Relaxed crystal structures

LaZrO2N (Pnma), relaxed in r2SCAN:
{"group": "Pnma", "cell": {"a": 5.777, "b": 8.49, "c": 5.742}, "sites": [["La", "4c", 0.0314, 0.25, 0.4888], ["Zr", "4a", 0, 0, 0], ["O", "8d", 0.1828, 0.5325, 0.3174], ["N", "4c", 0.4743, 0.25, 0.4267]]}

SrLaO2Br (Cmcm), relaxed in r2SCAN:
{"group": "Cmcm", "cell": {"a": 5.9, "b": 13.195, "c": 5.874}, "sites": [["Sr", "4c", 0, 0.0872, 0.25], ["La", "4c", 0, 0.4185, 0.25], ["O", "8e", 0.2622, 0, 0], ["Br", "4c", 0, 0.7518, 0.25]]}
